Relaxed surfaces of HfBCd (P-3m1)

Miller indices refer to the conventional cell with roughly a = 3.2 Å, c = 10.8 Å. A slab's termination, or an adsorbate's site, needn't be the most stable one. Unless it was free, the lattice is the bulk crystal's, which may come from another functional.

A (0001) slab (2 B, 2 Cd and 2 Hf atoms), relaxed in r2SCAN:
6
Lattice="3.1659 0 0 -1.5829 2.7417 0 0 0 23.374" pbc="T T F"
Cd 1.583 0.914 7.46
Hf 0 0 10.009
B 1.583 0.914 11.698
B 0 1.828 11.676
Hf 0 0 13.365
Cd 0 1.828 15.914

A (01-12) slab (10 B, 10 Cd and 10 Hf atoms), relaxed in r2SCAN:
30
Lattice="3.1659 0 0 0 12.1601 0 0 0 25.7275" pbc="T T F"
Hf 0 8.209 7.523
Cd 1.583 5.448 7.572
B 1.583 9.89 7.794
Cd 0 2.789 7.944
Hf 1.583 0.101 8.5
B 0 10.391 8.453
Hf 1.583 9.308 10.09
B 0 11.209 10.078
Cd 0 6.642 10.159
Cd 1.583 4.073 10.436
Hf 0 1.411 10.839
B 1.583 11.666 10.861
B 1.583 0.393 12.467
Hf 0 10.661 12.487
Cd 1.583 7.991 12.816
Cd 0 5.405 12.912
Hf 1.583 2.735 13.24
B 0 0.844 13.26
B 0 1.731 14.867
Hf 1.583 11.985 14.888
Cd 0 9.324 15.291
B 1.583 2.187 15.649
Hf 0 4.089 15.637
Cd 1.583 6.754 15.568
Hf 0 1.136 17.227
B 1.583 3.006 17.275
Cd 1.583 10.608 17.783
B 0 3.507 17.934
Hf 1.583 5.188 18.205
Cd 0 7.948 18.155

A (11-23) slab (16 B, 16 Cd and 16 Hf atoms), relaxed in r2SCAN:
48
Lattice="5.4835 0 0 2.7417 11.847 0 0 0 26.4922" pbc="T T F"
Hf 5.534 8.452 7.591
Cd 6.545 5.375 8.121
B 3.672 9.807 8.193
B 7.329 9.805 8.203
Cd 2.092 2.581 8.47
Hf 5.487 11.292 8.675
Hf 2.761 7.733 8.971
Cd 4.821 1.868 9.287
Cd 3.82 4.816 9.296
B 4.592 9.249 9.637
B 6.406 9.27 9.65
Hf 2.762 10.811 10.181
Hf 5.484 7.11 10.426
Cd 6.414 4.121 10.931
B 7.325 8.647 11.075
B 3.661 8.659 11.077
Cd 1.939 1.242 11.22
Hf 5.499 10.186 11.724
Hf 2.735 6.481 11.87
Cd 3.652 3.53 12.256
B 4.572 8.025 12.523
B 6.404 8.036 12.528
Cd 4.615 0.692 12.671
Hf 2.758 9.577 13.174
Hf 5.467 5.868 13.318
Cd 0.868 2.906 13.821
B 1.822 7.409 13.964
B 3.653 7.42 13.969
Cd 1.832 0.068 14.236
Hf 5.49 8.964 14.622
Hf 2.726 5.259 14.768
Cd 3.544 2.356 15.272
B 4.565 6.786 15.415
B 6.384 6.798 15.418
Cd 7.295 11.324 15.561
Hf 2.741 8.335 16.066
Hf 5.464 4.634 16.312
B 1.819 6.175 16.842
B 3.633 6.197 16.855
Cd 0.663 1.73 17.205
Cd 4.405 10.629 17.197
Hf 5.464 7.712 17.521
Hf 2.738 4.154 17.817
Cd 3.392 1.018 18.022
B 4.553 5.638 18.299
B 6.38 5.64 18.29
Cd 7.164 10.07 18.371
Hf 2.692 6.993 18.901

A (22-41) slab (28 B, 28 Cd and 28 Hf atoms), relaxed in r2SCAN with the first 32 atoms held:
84
Lattice="5.4835 0 0 2.7417 21.7647 0 0 0 25.8709" pbc="T T F"
B 4.57 10.47 10.961
B 6.397 10.489 10.963
Hf 2.742 12.147 11.084
Cd 4.57 14.655 11.267
Cd 6.397 17.128 11.447
Hf 2.742 19.636 11.63
B 4.57 21.295 11.751
B 6.397 21.314 11.752
Hf 5.483 1.207 11.873
Cd 1.828 3.715 12.056
Cd 3.656 6.188 12.236
Hf 5.483 8.696 12.419
B 1.828 10.355 12.54
B 3.656 10.374 12.541
Hf 5.483 12.032 12.662
Cd 7.311 14.54 12.845
Cd 3.656 17.013 13.026
Hf 5.483 19.521 13.209
B 3.656 21.199 13.331
B 7.311 21.179 13.329
Hf 2.742 1.092 13.452
Cd 4.57 3.6 13.635
Cd 0.914 6.073 13.815
Hf 2.742 8.581 13.998
B 4.57 10.239 14.119
B 6.397 10.259 14.12
Hf 2.742 11.917 14.241
Cd 4.57 14.425 14.424
Cd 6.397 16.898 14.604
Hf 2.742 19.406 14.787
B 4.57 21.064 14.908
B 6.397 21.084 14.91
Hf 2.732 9.154 7.692
Cd 1.03 6.464 7.775
B 4.57 10.66 7.868
B 6.392 10.684 7.865
Hf 2.757 12.196 7.881
Cd 4.531 14.845 8.2
Cd 6.412 17.357 8.386
Hf 2.728 20.012 8.463
Hf 5.509 1.274 8.663
B 4.578 21.506 8.654
B 6.397 21.54 8.655
Cd 1.932 3.876 8.795
Cd 3.739 6.394 8.946
Hf 5.487 8.929 9.239
B 1.834 10.574 9.409
B 3.645 10.587 9.412
Hf 5.475 12.238 9.44
Cd 7.331 14.737 9.512
Cd 3.626 17.277 9.714
Hf 5.49 19.764 10
Hf 2.74 1.31 10.237
Cd 4.661 3.819 10.228
B 3.649 21.423 10.196
B 7.322 21.408 10.194
Cd 0.921 6.274 10.775
Hf 2.733 8.807 10.846
Hf 5.492 0.982 15.025
Cd 1.821 3.514 15.096
Cd 3.564 5.969 15.643
Hf 5.486 8.479 15.634
B 1.834 10.131 15.675
B 3.645 10.146 15.677
Hf 5.477 11.789 15.871
Cd 1.857 14.276 16.157
Cd 3.636 16.817 16.359
Hf 5.492 19.315 16.431
B 3.649 20.979 16.462
B 7.322 20.966 16.459
Hf 2.738 0.86 16.632
Cd 4.486 3.395 16.925
Cd 0.81 5.912 17.076
Hf 2.716 8.515 17.208
B 4.57 10.014 17.216
B 6.389 10.047 17.217
Hf 2.756 11.541 17.408
Cd 4.555 14.197 17.484
Cd 6.436 16.708 17.671
Hf 2.726 19.358 17.99
B 4.575 20.869 18.006
B 6.397 20.894 18.003
Cd 1.711 3.325 18.096
Hf 5.493 0.635 18.178

A (11-20) slab (14 B, 14 Cd and 14 Hf atoms), relaxed in r2SCAN:
42
Lattice="5.4835 0 0 0 10.8535 0 0 0 24.4977" pbc="T T F"
Hf 0.017 1.518 7.479
Hf 5.467 9.335 7.479
B 3.653 0.015 7.563
Cd 1.801 4.18 7.634
Cd 3.682 6.673 7.634
B 1.83 10.838 7.563
Cd 4.597 4.151 8.944
Cd 0.887 6.703 8.944
Hf 2.737 1.659 9.032
Hf 2.747 9.195 9.032
B 0.906 0.007 9.109
B 4.577 10.846 9.109
B 3.653 0.01 10.669
Hf 0.008 1.667 10.664
Cd 1.822 4.209 10.717
Cd 3.662 6.645 10.717
Hf 5.475 9.187 10.664
B 1.83 10.843 10.669
B 0.916 0.006 12.249
Hf 2.746 1.667 12.249
Cd 4.592 4.168 12.249
Cd 0.891 6.685 12.249
Hf 2.737 9.186 12.249
B 4.567 10.847 12.249
B 3.653 0.01 13.828
Hf 0.008 1.667 13.833
Cd 1.822 4.209 13.781
Cd 3.662 6.645 13.781
Hf 5.475 9.187 13.833
B 1.83 10.843 13.828
B 0.906 0.007 15.389
B 4.577 10.846 15.389
Hf 2.737 1.659 15.466
Hf 2.747 9.195 15.466
Cd 4.597 4.151 15.554
Cd 0.887 6.703 15.554
B 3.653 0.015 16.934
Cd 1.801 4.18 16.864
Cd 3.682 6.673 16.864
B 1.83 10.838 16.934
Hf 0.017 1.518 17.019
Hf 5.467 9.335 17.019

A (22-43) slab (28 B, 28 Cd and 28 Hf atoms), relaxed in r2SCAN with the first 33 atoms held:
84
Lattice="5.4835 0 0 2.7417 22.2205 0 0 0 26.3036" pbc="T T F"
Hf 5.483 0.281 11.072
Hf 2.742 7.954 11.13
Cd 3.656 16.439 11.366
B 4.57 9.578 11.485
B 6.397 9.597 11.49
Cd 1.828 2.737 11.609
Hf 2.742 11.222 11.845
Hf 5.483 18.895 11.903
Cd 3.656 5.159 12.139
B 3.656 20.538 12.263
B 7.311 20.519 12.259
Cd 4.57 13.678 12.382
Hf 5.483 22.163 12.618
Hf 5.483 7.616 12.677
Cd 6.397 16.1 12.912
B 1.828 9.24 13.032
B 3.656 9.259 13.036
Cd 4.57 2.399 13.156
Hf 5.483 10.883 13.391
Hf 2.742 18.557 13.45
Cd 0.914 4.821 13.685
B 4.57 20.181 13.805
B 6.397 20.2 13.809
Cd 1.828 13.34 13.929
Hf 2.742 7.278 14.223
Hf 2.742 21.824 14.165
Cd 3.656 15.762 14.459
B 4.57 8.902 14.578
B 6.397 8.921 14.582
Cd 1.828 2.06 14.702
Hf 2.742 10.545 14.938
Hf 5.483 18.219 14.996
Cd 3.656 4.483 15.232
Cd 1.141 6.11 7.792
Hf 2.745 8.778 8.052
B 4.589 10.228 8.454
B 6.404 10.256 8.453
Cd 3.801 17.07 8.465
Cd 2.193 3.494 8.655
Hf 2.777 11.746 8.676
Hf 5.476 19.745 8.82
Cd 3.854 5.882 8.899
Cd 4.658 14.318 9.183
B 3.645 21.211 9.246
B 7.315 21.197 9.242
Hf 2.732 0.51 9.469
Cd 4.871 2.959 9.568
Hf 5.507 8.319 9.557
Cd 6.485 16.8 9.654
B 1.845 9.918 9.961
B 3.656 9.928 9.967
Hf 5.486 11.56 10.241
Hf 2.743 19.269 10.324
Cd 1.91 14.051 10.587
Cd 0.92 5.468 10.724
B 4.575 20.862 10.742
B 6.388 20.884 10.743
B 7.309 19.845 15.34
B 3.648 19.857 15.34
Cd 4.563 13.051 15.367
Hf 5.49 21.494 15.692
Hf 5.496 6.943 15.834
B 1.839 8.576 16.101
B 3.651 8.586 16.105
Cd 6.309 15.411 16.294
Cd 4.458 1.775 16.408
Hf 5.478 10.192 16.512
Hf 2.73 17.909 16.619
Cd 0.873 4.166 16.862
B 4.561 19.53 16.855
B 6.375 19.544 16.87
Cd 1.751 12.666 17.152
Hf 2.72 21.165 17.234
Hf 2.723 6.751 17.374
B 4.576 8.251 17.614
B 6.399 8.278 17.615
Cd 1.682 1.392 17.691
Cd 3.57 15.168 17.679
Hf 2.756 9.738 18.008
Hf 5.447 17.748 18.181
Cd 4.451 12.432 18.308
B 3.631 19.276 18.381
B 7.297 19.266 18.393
Hf 5.43 20.726 18.721

A (11-22) slab (14 B, 14 Cd and 14 Hf atoms), relaxed in r2SCAN with the first 16 atoms held:
42
Lattice="5.4835 0 0 0 11.3058 0 0 0 25.7584" pbc="T T F"
B 1.828 9.523 11.005
B 3.656 9.542 11.01
Cd 0.914 5.07 11.355
Hf 0 11.138 11.476
Hf 2.742 7.484 12.059
Cd 1.828 2.246 12.18
B 0.914 9.099 12.53
B 4.57 9.08 12.524
Cd 3.656 4.627 12.874
Hf 2.742 10.695 12.995
Hf 0 7.041 13.578
Cd 4.57 1.803 13.7
B 1.828 8.637 14.044
B 3.656 8.656 14.049
Cd 0.914 4.184 14.394
Hf 0 10.252 14.515
Hf 0.044 8.898 7.58
B 1.843 10.32 8.022
B 3.664 10.335 8.011
Hf 0.03 0.527 8.332
Cd 1.049 5.943 8.414
Cd 1.895 3.104 9.004
Hf 2.757 8.357 9.033
B 4.585 9.949 9.511
B 0.914 9.961 9.525
Cd 3.75 5.479 9.675
Hf 2.744 0.261 9.871
Cd 4.647 2.702 10.44
Hf 5.472 7.919 10.555
Cd 1.828 1.396 15.098
Hf 2.742 6.592 15.146
B 0.903 8.209 15.543
B 4.576 8.188 15.541
Hf 2.727 9.77 16.06
Cd 3.353 3.815 16.423
Hf 0.004 6.262 16.694
Cd 4.366 0.852 16.899
B 1.831 7.766 17.019
B 3.648 7.783 17.025
Cd 0.55 3.219 17.288
Hf 0.002 9.193 17.538
Cd 1.591 0.545 17.969

A (11-22) slab (14 B, 14 Cd and 14 Hf atoms), relaxed in r2SCAN with the first 18 atoms held:
42
Lattice="5.4835 0 0 0 11.3058 0 0 0 26.4626" pbc="T T F"
Hf 2.742 7.484 11.243
Cd 1.828 2.246 11.365
B 0.914 9.099 11.714
B 4.57 9.08 11.709
Cd 3.656 4.627 12.059
Hf 2.742 10.695 12.18
Hf 0 7.041 12.763
Cd 4.57 1.803 12.884
B 1.828 8.637 13.229
B 3.656 8.656 13.234
Cd 0.914 4.184 13.578
Hf 0 10.252 13.7
Hf 2.742 6.598 14.283
Cd 1.828 1.36 14.404
B 4.57 8.194 14.748
B 0.914 8.212 14.754
Cd 3.656 3.74 15.098
Hf 2.742 9.809 15.219
Cd 1.114 5.916 7.763
Hf 2.756 8.492 8.241
B 0.918 9.948 8.73
B 4.576 9.921 8.728
Cd 3.81 5.467 9.028
Hf 2.765 0.127 9.068
Cd 4.603 2.665 9.67
Hf 0.011 7.93 9.711
B 1.839 9.514 10.213
B 3.651 9.529 10.222
Cd 0.99 4.986 10.605
Hf 5.478 11.138 10.589
Cd 4.494 1 15.857
Hf 0.006 6.155 15.873
B 1.832 7.764 16.241
B 3.644 7.779 16.25
Cd 0.881 3.321 16.793
Hf 5.473 9.362 16.752
Cd 1.674 0.52 17.435
Hf 2.718 5.86 17.394
B 4.566 7.345 17.732
B 0.907 7.372 17.735
Hf 2.728 8.801 18.222
Cd 4.37 0.07 18.699

A (22-43) slab (28 B, 28 Cd and 28 Hf atoms), relaxed in r2SCAN with the first 34 atoms held:
84
Lattice="5.4835 0 0 2.7417 22.2205 0 0 0 26.8411" pbc="T T F"
Cd 3.656 16.439 11.366
B 4.57 9.578 11.485
B 6.397 9.597 11.49
Cd 1.828 2.737 11.609
Hf 2.742 11.222 11.845
Hf 5.483 18.895 11.903
Cd 3.656 5.159 12.139
B 3.656 20.538 12.263
B 7.311 20.519 12.259
Cd 4.57 13.678 12.382
Hf 5.483 22.163 12.618
Hf 5.483 7.616 12.677
Cd 6.397 16.1 12.912
B 1.828 9.24 13.032
B 3.656 9.259 13.036
Cd 4.57 2.399 13.156
Hf 5.483 10.883 13.391
Hf 2.742 18.557 13.45
Cd 0.914 4.821 13.685
B 4.57 20.181 13.805
B 6.397 20.2 13.809
Cd 1.828 13.34 13.929
Hf 2.742 7.278 14.223
Hf 2.742 21.824 14.165
Cd 3.656 15.762 14.459
B 4.57 8.902 14.578
B 6.397 8.921 14.582
Cd 1.828 2.06 14.702
Hf 2.742 10.545 14.938
Hf 5.483 18.219 14.996
Cd 3.656 4.483 15.232
B 7.311 19.843 15.351
B 3.656 19.862 15.356
Cd 4.57 13.002 15.475
Cd 1.092 6.131 7.755
Hf 2.76 8.716 8.078
B 4.585 10.182 8.454
B 6.405 10.207 8.452
Cd 3.778 17.05 8.457
Hf 2.773 11.704 8.659
Hf 5.47 19.713 8.824
Cd 3.794 5.782 9.058
Cd 4.646 14.293 9.169
B 3.649 21.2 9.228
B 7.307 21.172 9.225
Hf 2.757 0.48 9.469
Hf 5.497 8.272 9.582
Cd 6.468 16.786 9.668
Cd 4.612 3.044 9.883
B 1.844 9.893 9.963
B 3.654 9.908 9.972
Hf 5.486 11.538 10.222
Hf 2.743 19.257 10.322
Cd 1.906 14.036 10.559
Cd 0.993 5.415 10.669
B 4.573 20.856 10.735
B 6.385 20.868 10.74
Hf 5.469 0.283 11.006
Hf 2.738 7.946 11.151
Hf 5.487 21.494 15.69
Hf 5.498 6.937 15.835
B 1.84 8.572 16.101
B 3.652 8.584 16.106
Cd 4.491 1.805 16.172
Cd 6.32 15.404 16.282
Hf 5.482 10.184 16.519
Hf 2.739 17.902 16.619
B 4.571 19.533 16.869
B 6.381 19.547 16.878
Cd 0.871 4.176 16.958
Cd 1.758 12.655 17.173
Hf 2.728 21.169 17.259
Hf 2.726 6.74 17.372
B 4.577 8.24 17.613
B 6.402 8.268 17.616
Cd 3.58 15.147 17.672
Cd 1.69 1.438 17.783
Hf 2.755 9.727 18.017
Hf 5.452 17.736 18.182
Cd 4.447 12.391 18.384
B 7.304 19.233 18.389
B 3.64 19.258 18.387
Hf 5.465 20.725 18.763
Cd 4.391 1.089 19.086

A (12-33) slab (22 B, 22 Cd and 22 Hf atoms), relaxed in r2SCAN with the first 25 atoms held:
66
Lattice="8.3762 0 0 -0.5983 11.29 0 0 0 26.2436" pbc="T T F"
Cd 6.581 5.262 11.125
B 1.197 0.942 11.284
Hf 7.18 10.538 11.41
Hf 4.786 2.749 11.485
B 2.991 1.056 11.611
Cd 5.385 8.026 11.77
Cd 3.59 5.547 12.121
B 6.581 1.227 12.28
Hf 4.188 10.824 12.406
Hf 1.795 3.034 12.481
B 0 1.341 12.607
Cd 2.393 8.311 12.766
Cd 0.598 5.832 13.117
B 3.59 1.513 13.276
Hf 1.197 11.109 13.402
Hf 7.18 3.32 13.477
B 5.385 1.626 13.603
Cd 7.778 8.597 13.762
Cd 5.983 6.118 14.113
B 0.598 1.798 14.273
Hf 7.18 0.104 14.398
Hf 4.188 3.605 14.474
B 2.393 1.912 14.599
Cd 4.786 8.882 14.759
Cd 2.991 6.403 15.109
Hf -0.003 1.537 7.581
B 6.734 0.02 7.705
Cd 6.981 4.398 8.232
Hf 7.774 9.869 8.321
B 1.792 0.183 8.373
Hf 5.373 1.789 8.463
B 3.518 0.276 8.698
Cd 5.924 7.218 8.726
Cd 4.097 4.701 9.016
Hf 4.789 10.069 9.239
B 7.212 0.404 9.35
Hf 2.396 2.21 9.541
Cd 2.976 7.47 9.608
B 0.606 0.514 9.669
Cd 1.185 5.008 9.954
B 4.184 0.663 10.304
Hf 1.809 10.274 10.368
Hf 7.78 2.484 10.504
Cd 0.028 7.721 10.548
B 5.973 0.768 10.608
B 5.992 2.088 15.283
Hf 4.191 0.392 15.392
Hf 1.176 3.891 15.496
B 7.779 2.198 15.579
Cd 1.813 9.123 15.626
B 2.979 2.359 16.213
Hf 1.194 0.668 16.372
B 4.745 2.475 16.541
Cd 0.061 6.671 16.542
Hf 6.58 4.099 16.619
Cd 7.179 9.453 16.919
B 0.066 2.622 17.177
Cd 5.529 6.95 17.339
Hf 6.589 1.121 17.452
B 1.791 2.729 17.489
Hf 3.567 4.342 17.534
Cd 4.37 9.823 17.817
Cd 2.711 7.347 18.012
B 5.225 2.886 18.174
Hf 3.545 1.379 18.351
Cd 1.407 9.929 18.481
